Relaxed crystal structures

Sc4In2O9 (P-3), relaxed in r2SCAN:
{"group": "P-3", "cell": {"a": 14.054, "c": 8.637}, "sites": [["In", "1a", 0, 0, 0], ["In", "3e", 0.5, 0, 0], ["In", "6g", 0.3316, 0.167, 0.3335], ["In", "6g", 0.4387, 0.5934, 0.6866], ["Sc", "2d", "1/3", "2/3", 0.3296], ["Sc", "6g", 0.1058, 0.928, 0.355], ["Sc", "6g", 0.773, 0.2602, 0.0197], ["Sc", "6g", 0.8928, 0.5721, 0.6469], ["Sc", "6g", 0.5599, 0.9031, 0.3101], ["Sc", "6g", 0.2269, 0.2386, 0.9774], ["O", "6g", 0.8074, 0.66, 0.5846], ["O", "6g", 0.4707, 0.9885, 0.2469], ["O", "6g", 0.1394, 0.3258, 0.9176], ["O", "6g", 0.2713, -0.0023, 0.2582], ["O", "6g", 0.9378, 0.3296, 0.9244], ["O", "6g", 0.6074, 0.6641, 0.5886], ["O", "6g", 0.7663, 0.2679, 0.2738], ["O", "6g", 0.4296, 0.6029, 0.9463], ["O", "6g", 0.0963, 0.9367, 0.6089], ["O", "6g", 0.4885, 0.7384, 0.2149], ["O", "6g", 0.1575, 0.0722, 0.8811], ["O", "6g", 0.8194, 0.4039, 0.5553]]}
